Relaxed structures from a DFT study of an O vacancy in a stack of orthorhombic Hf0.5Zr0.5O2 between W(001) electrodes with 6.0 more O per nm²

They can include metastable forms and reference structures, such as a clean host or a free molecule. Learned potentials proposed many of the starting structures, and made any amorphous part.

A periodic cell (Hf30O135W78Zr30), relaxed in r2SCAN:
273
Lattice="11.3919 0 0 0.3881 11.6729 0 0.3466 0.543 26.3883" pbc="T T T"
W 7.284 2.379 0.021
W 3.856 8.688 0.044
W 1.35 10.344 0.037
W 9.758 0.342 0.109
W 2.828 1.396 0.126
W 0.363 3.109 0.08
W 2.153 5.766 0.113
W 6.53 6.715 0.088
W 8.772 7.142 1.531
W 6.128 9.041 1.532
W 10.527 9.799 1.49
W 7.981 11.649 1.502
W 0.624 0.87 1.58
W 5.077 1.864 1.553
W 9.464 2.592 1.598
W 2.531 3.623 1.624
W 6.906 4.502 1.575
W 11.289 5.286 1.628
W 4.33 6.382 1.586
W 1.714 8.06 1.566
W 3.565 10.816 1.598
W 10.931 7.61 3.139
W 8.367 9.424 3.123
W 5.81 11.252 3.15
W 9.81 0.422 3.188
W 2.87 1.358 3.198
W 7.269 2.234 3.166
W 0.288 3.117 3.213
W 4.715 4.059 3.164
W 9.1 4.908 3.16
W 2.116 5.833 3.192
W 6.545 6.744 3.153
W 3.96 8.552 3.169
W 1.375 10.318 3.161
W 10.586 9.887 4.644
W 0.661 0.895 4.709
W 5.097 1.799 4.731
W 9.477 2.686 4.729
W 2.511 3.584 4.707
W 6.909 4.471 4.708
W 11.307 5.382 4.728
W 4.33 6.279 4.654
W 8.739 7.183 4.664
W 1.762 8.082 4.67
W 6.179 8.983 4.673
W 3.631 10.783 4.672
W 8.02 11.676 4.726
W 9.823 0.52 6.323
W 2.932 1.284 6.322
W 7.274 2.246 6.348
W 0.32 3.192 6.349
W 4.699 4.047 6.325
W 9.1 4.93 6.278
W 2.117 5.828 6.3
W 6.507 6.703 6.256
W 10.947 7.668 6.252
W 3.967 8.515 6.298
W 8.447 9.472 6.292
W 1.463 10.33 6.283
W 5.849 11.166 6.318
W 4.299 6.326 7.657
W 10.65 9.964 7.698
W 3.676 10.687 7.739
W 0.648 0.895 7.759
W 2.541 3.51 7.75
W 8.635 7.139 7.771
W 1.653 7.945 7.784
W 6.302 8.948 7.785
W 5.263 1.751 7.91
W 7.034 4.543 7.904
W 11.175 5.685 7.942
W 9.604 2.859 7.952
W 8.049 11.478 8.1
O 6.124 0.669 9.31
O 8.342 3.822 9.35
O 9.771 6.403 9.293
O 1.72 1.882 9.397
O 11.805 11.534 9.389
O 8.821 1.056 9.5
O 2.721 4.311 9.507
O 7.633 7.816 9.45
O 10.591 9.076 9.452
O 5.434 9.264 9.538
O 4.226 6.671 9.559
O 3.266 10.61 9.678
O 4.8 2.79 9.825
O 6.302 5.147 9.765
O 1.762 8.126 9.787
O 10.656 2.964 9.867
O 0.523 5.534 9.911
O 8.243 10.482 9.965
Zr 8.07 5.892 10.477
Zr 3.661 8.492 10.47
Zr 10.184 10.841 10.522
Zr 1.05 3.697 10.608
Zr 4.414 4.854 10.598
Zr 11.307 7.413 10.559
Zr 1.733 0.275 10.694
Zr 8.922 2.466 10.923
Zr 7.009 9.171 10.931
Zr 5.266 1.303 11.081
O 7.111 1.893 11.876
O 8.27 4.34 11.939
O 9.789 6.51 11.886
O 3.693 6.697 11.922
O 10.644 9.081 11.918
O 6.243 11.136 11.902
O 0.673 11.222 11.929
O 3.438 0.532 12.042
O 1.272 1.974 11.994
O 2.882 4.15 11.978
O 5.2 8.783 11.975
O 7.311 7.286 12.078
O 9.279 0.398 12.226
O 2.827 9.615 12.224
O 5.628 5.062 12.407
O 1.08 7.383 12.427
O 0.488 4.694 12.484
O 10.088 2.744 12.629
O 8.177 9.716 12.595
O 4.898 2.531 12.714
Hf 0.97 9.371 13.144
Hf 4.593 10.421 13.142
Hf 9.991 4.747 13.215
Hf 2.164 5.805 13.161
Hf 5.396 6.997 13.153
Hf 9.205 8.07 13.207
Hf 7.873 11.7 13.199
Hf 11.13 1.111 13.27
Hf 2.94 2.456 13.268
Hf 6.664 3.524 13.264
O 7.299 1.75 14.436
O 5.215 8.755 14.432
O 0.706 11.052 14.441
O 6.116 11.248 14.426
O 1.261 1.879 14.526
O 2.802 4.073 14.543
O 8.209 4.258 14.493
O 9.725 6.403 14.475
O 3.72 6.552 14.469
O 10.637 8.873 14.471
O 3.435 10.52 14.84
O 3.724 1.451 14.937
O 6.18 6.135 14.903
O 7.949 8.141 14.91
O 1.713 8.47 14.909
O 10.001 1.156 15.004
O 10.657 3.854 15.041
O 1.073 5.841 14.985
O 8.596 10.85 14.956
O 5.593 3.535 15.071
Zr 5.603 1.486 15.742
Zr 3.562 8.459 15.739
Zr 6.91 9.698 15.712
Zr 2.065 0.355 15.788
Zr 8.97 2.728 15.776
Zr 4.466 5.048 15.806
Zr 8.025 6.142 15.774
Zr 11.418 7.363 15.776
Zr 10.457 10.814 15.793
Zr 1.114 3.844 15.852
O 7.453 1.972 17.037
O 9.874 6.663 17.041
O 5.403 8.995 17.019
O 10.811 9.152 17.026
O 0.905 11.358 17.001
O 6.318 11.486 17
O 1.475 2.174 17.11
O 2.979 4.361 17.133
O 8.355 4.485 17.055
O 3.881 6.843 17.07
O 2.953 9.569 17.407
O 8.156 9.789 17.426
O 3.286 0.465 17.479
O 5.006 2.504 17.496
O 10.201 2.796 17.518
O 5.726 5.14 17.502
O 7.432 7.192 17.495
O 1.249 7.448 17.501
O 9.893 11.84 17.55
O 0.538 4.876 17.578
Hf 4.691 10.56 18.234
Hf 11.276 1.233 18.321
Hf 6.744 3.536 18.281
Hf 10.032 4.793 18.329
Hf 5.563 7.115 18.327
Hf 9.165 8.228 18.275
Hf 1.096 9.48 18.256
Hf 7.996 11.79 18.277
Hf 3.158 2.475 18.375
Hf 2.266 5.901 18.4
O 0.783 11.111 19.502
O 6.193 11.245 19.536
O 7.345 1.754 19.609
O 8.282 4.239 19.593
O 9.738 6.469 19.599
O 5.259 8.784 19.614
O 10.721 8.918 19.551
O 1.39 1.87 19.702
O 2.799 4.082 19.701
O 3.82 6.537 19.672
O 5.554 3.562 19.931
O 1.807 8.506 19.942
O 3.508 10.557 19.919
O 10.049 1.266 19.981
O 3.894 1.465 20.008
O 6.285 6.172 20.021
O 7.968 8.253 19.951
O 8.673 10.746 19.964
O 10.775 3.868 20.05
O 1.098 5.913 20.124
Zr 10.517 10.914 20.729
Zr 6.874 9.759 20.791
Zr 5.747 1.469 20.944
Zr 9.027 2.767 20.881
Zr 4.621 4.997 20.95
Zr 8.093 6.296 20.89
Zr 11.46 7.478 20.857
Zr 3.566 8.621 20.919
Zr 1.179 3.824 21.012
Zr 2.688 12.056 20.972
O 7.046 11.513 21.992
O 0.877 11.474 22.057
O 8.449 4.674 22.198
O 9.971 6.828 22.187
O 5.386 9.323 22.201
O 10.699 9.368 22.167
O 7.524 2.271 22.255
O 5.106 2.9 22.293
O 3.04 4.478 22.338
O 3.977 7.052 22.337
O 3.836 0.616 22.418
O 1.662 2.157 22.365
O 7.576 7.804 22.439
O 2.915 10.015 22.366
O 9.857 12.111 22.361
O 10.465 3.015 22.471
O 5.986 5.437 22.474
O 1.454 7.841 22.453
O 0.635 5.163 22.618
Hf 11.098 1.269 23.284
Hf 10.139 4.971 23.329
Hf 2.29 6.182 23.339
Hf 5.776 7.373 23.349
Hf 1.083 9.787 23.321
Hf 3.472 2.524 23.455
Hf 6.748 3.761 23.481
Hf 9.359 8.297 23.661
Hf 4.545 10.627 23.732
Hf 8.168 12.1 23.662
O 8.976 10.331 24.342
O 6.404 11.156 24.469
O 4.924 3.717 24.598
O 4.916 8.668 24.648
O 11.161 8.8 24.6
O 0.824 11.497 24.644
O 9.594 1.374 24.701
O 6.934 1.979 24.742
O 9.659 6.493 24.673
O 3.982 1.011 24.913
O 8.317 4.184 24.872
O 3.549 5.796 24.932
O 2.862 10.067 24.937
O 2.05 2.861 25.027
O 10.959 4.274 25.049
O 6.208 6.153 24.966
O 1.295 6.888 25.022
O 7.762 8.357 25.037
W 5.024 4.753 26.268
W 8.576 9.812 26.325
W 5.933 11.801 26.3
W 9.462 5.342 26.365
W 11.419 7.958 26.372

A periodic cell (Hf30O135W78Zr30), relaxed in HSE06:
273
Lattice="11.3919 0 0 0.3881 11.6729 0 0.3466 0.543 26.3883" pbc="T T T"
W 7.291 2.396 0.023
W 3.864 8.717 0.046
W 1.351 10.346 0.036
W 9.735 0.345 0.122
W 2.826 1.412 0.137
W 0.355 3.126 0.092
W 2.151 5.773 0.121
W 6.516 6.728 0.096
W 8.77 7.15 1.532
W 6.132 9.047 1.542
W 10.531 9.809 1.493
W 7.984 11.656 1.517
W 0.616 0.874 1.581
W 5.08 1.871 1.555
W 9.461 2.606 1.604
W 2.527 3.628 1.631
W 6.906 4.514 1.578
W 11.29 5.297 1.632
W 4.327 6.382 1.593
W 1.714 8.071 1.575
W 3.56 10.826 1.608
W 10.93 7.619 3.148
W 8.366 9.433 3.136
W 9.808 0.432 3.2
W 2.864 1.367 3.21
W 7.265 2.245 3.172
W 0.285 3.129 3.224
W 4.712 4.068 3.172
W 9.098 4.92 3.168
W 2.115 5.843 3.202
W 6.542 6.751 3.166
W 3.957 8.557 3.179
W 1.371 10.324 3.17
W 5.806 11.261 3.164
W 10.582 9.891 4.647
W 0.657 0.903 4.71
W 5.094 1.809 4.732
W 9.475 2.695 4.728
W 2.508 3.594 4.704
W 6.907 4.481 4.708
W 11.305 5.39 4.729
W 4.328 6.288 4.66
W 8.737 7.193 4.663
W 1.761 8.091 4.678
W 6.178 8.989 4.675
W 3.628 10.792 4.673
W 8.019 11.685 4.729
W 9.817 0.528 6.333
W 2.922 1.294 6.326
W 7.267 2.261 6.341
W 4.69 4.059 6.326
W 9.096 4.938 6.286
W 2.116 5.836 6.303
W 6.506 6.713 6.265
W 10.939 7.678 6.255
W 3.966 8.522 6.303
W 8.449 9.487 6.307
W 1.461 10.341 6.283
W 5.846 11.17 6.326
W 0.316 3.198 6.358
W 2.537 3.525 7.748
W 4.295 6.332 7.66
W 10.672 9.982 7.72
W 3.682 10.711 7.737
W 0.634 0.88 7.77
W 8.638 7.132 7.781
W 1.614 7.925 7.809
W 6.31 8.959 7.79
W 5.287 1.731 7.921
W 7.033 4.565 7.912
W 9.587 2.855 7.95
W 11.186 5.72 7.962
W 8.079 11.49 8.11
O 6.144 0.688 9.32
O 8.337 3.823 9.346
O 9.781 6.41 9.297
O 1.678 1.848 9.408
O 11.793 11.502 9.364
O 8.822 1.052 9.518
O 2.707 4.268 9.518
O 7.647 7.818 9.459
O 10.595 9.076 9.465
O 5.44 9.244 9.539
O 4.209 6.644 9.56
O 3.264 10.612 9.659
O 4.808 2.781 9.836
O 10.637 2.973 9.846
O 6.305 5.157 9.766
O 1.761 8.127 9.792
O 0.523 5.53 9.921
O 8.236 10.477 9.964
Zr 8.07 5.894 10.469
Zr 3.666 8.472 10.463
Zr 10.169 10.834 10.514
Zr 1.029 3.684 10.603
Zr 4.412 4.827 10.586
Zr 11.307 7.411 10.565
Zr 1.738 0.263 10.7
Zr 8.91 2.473 10.915
Zr 7.011 9.165 10.93
Zr 5.279 1.3 11.088
O 7.115 1.897 11.882
O 8.271 4.342 11.935
O 9.785 6.513 11.886
O 3.693 6.702 11.92
O 10.649 9.075 11.921
O 6.245 11.139 11.914
O 0.673 11.224 11.914
O 3.444 0.529 12.015
O 1.279 1.967 11.989
O 2.881 4.152 11.976
O 5.201 8.78 11.964
O 7.306 7.284 12.063
O 9.277 0.389 12.222
O 2.829 9.613 12.204
O 5.617 5.051 12.39
O 1.08 7.378 12.418
O 0.486 4.686 12.472
O 10.094 2.741 12.593
O 8.176 9.707 12.581
O 4.897 2.523 12.703
Hf 5.393 6.987 13.147
Hf 0.973 9.363 13.142
Hf 4.594 10.41 13.144
Hf 9.99 4.738 13.215
Hf 2.161 5.799 13.159
Hf 9.204 8.067 13.21
Hf 7.878 11.689 13.211
Hf 11.124 1.107 13.262
Hf 2.941 2.455 13.265
Hf 6.656 3.523 13.272
O 7.271 1.739 14.442
O 5.191 8.743 14.429
O 0.683 11.045 14.429
O 6.124 11.217 14.436
O 1.269 1.857 14.52
O 2.782 4.066 14.544
O 8.217 4.232 14.497
O 9.703 6.393 14.477
O 3.725 6.532 14.471
O 10.647 8.85 14.473
O 3.416 10.513 14.831
O 3.731 1.432 14.927
O 6.189 6.107 14.888
O 7.933 8.133 14.907
O 1.718 8.451 14.906
O 9.98 1.15 14.986
O 10.664 3.827 15.03
O 1.051 5.832 14.977
O 8.603 10.824 14.957
O 5.569 3.526 15.067
Zr 5.598 1.484 15.749
Zr 3.557 8.456 15.74
Zr 6.913 9.691 15.722
Zr 2.07 0.354 15.784
Zr 8.977 2.722 15.785
Zr 4.467 5.046 15.808
Zr 8.02 6.14 15.774
Zr 11.419 7.357 15.78
Zr 10.462 10.814 15.79
Zr 1.111 3.844 15.853
O 7.449 1.977 17.032
O 9.872 6.665 17.041
O 5.396 8.998 17.015
O 10.808 9.152 17.022
O 0.905 11.359 16.984
O 6.319 11.485 16.999
O 1.474 2.173 17.104
O 2.977 4.361 17.127
O 8.358 4.486 17.051
O 3.884 6.841 17.065
O 2.952 9.568 17.401
O 8.148 9.788 17.43
O 3.286 0.464 17.469
O 5.006 2.503 17.494
O 10.201 2.797 17.511
O 5.726 5.142 17.491
O 7.429 7.193 17.484
O 1.248 7.446 17.493
O 9.89 11.846 17.526
O 0.537 4.876 17.567
Hf 4.683 10.556 18.236
Hf 11.275 1.224 18.321
Hf 6.743 3.536 18.284
Hf 10.031 4.791 18.334
Hf 5.562 7.112 18.332
Hf 9.158 8.224 18.282
Hf 1.092 9.471 18.256
Hf 7.998 11.789 18.272
Hf 3.156 2.468 18.379
Hf 2.264 5.895 18.401
O 0.733 11.103 19.475
O 6.196 11.24 19.534
O 7.332 1.754 19.602
O 8.298 4.216 19.587
O 9.715 6.467 19.605
O 5.24 8.79 19.615
O 10.725 8.898 19.553
O 1.407 1.846 19.7
O 2.783 4.08 19.697
O 3.834 6.517 19.669
O 5.549 3.568 19.934
O 1.816 8.5 19.943
O 3.492 10.565 19.926
O 10.035 1.264 19.979
O 3.909 1.463 20.016
O 6.301 6.163 20.017
O 7.949 8.257 19.957
O 8.677 10.741 19.962
O 10.79 3.856 20.051
O 1.087 5.914 20.119
Zr 10.512 10.916 20.731
Zr 6.867 9.775 20.782
Zr 5.764 1.479 20.947
Zr 9.039 2.77 20.878
Zr 8.091 6.313 20.908
Zr 11.465 7.479 20.861
Zr 3.563 8.638 20.931
Zr 1.186 3.832 21.012
Zr 4.635 5.004 20.951
Zr 2.717 12.073 20.994
O 0.891 11.474 22.035
O 7.044 11.518 21.989
O 7.536 2.272 22.235
O 8.457 4.679 22.197
O 9.984 6.827 22.19
O 5.4 9.32 22.195
O 10.714 9.368 22.159
O 5.125 2.895 22.303
O 3.055 4.485 22.329
O 3.975 7.062 22.341
O 3.825 0.63 22.44
O 1.668 2.169 22.36
O 1.455 7.834 22.444
O 2.928 10.011 22.382
O 9.872 12.096 22.369
O 10.46 3.008 22.474
O 5.988 5.446 22.47
O 7.59 7.785 22.453
O 0.649 5.154 22.619
Hf 11.115 1.26 23.279
Hf 10.149 4.968 23.333
Hf 2.297 6.183 23.346
Hf 1.082 9.783 23.31
Hf 5.777 7.381 23.356
Hf 3.484 2.537 23.47
Hf 6.761 3.759 23.475
Hf 9.362 8.293 23.677
Hf 8.179 12.101 23.671
Hf 4.564 10.632 23.755
O 8.968 10.322 24.352
O 6.412 11.194 24.479
O 4.943 3.728 24.602
O 4.926 8.685 24.648
O 11.166 8.804 24.598
O 0.86 11.479 24.619
O 9.625 1.351 24.709
O 6.983 2.013 24.726
O 9.675 6.491 24.679
O 3.993 1.026 24.938
O 8.324 4.208 24.891
O 2.064 2.863 25.041
O 3.533 5.778 24.951
O 6.191 6.171 24.983
O 1.321 6.924 25.032
O 2.894 10.082 24.968
O 10.967 4.285 25.059
O 7.767 8.355 25.051
W 5.023 4.756 26.271
W 8.577 9.805 26.333
W 5.907 11.798 26.313
W 9.465 5.352 26.366
W 11.423 7.974 26.369
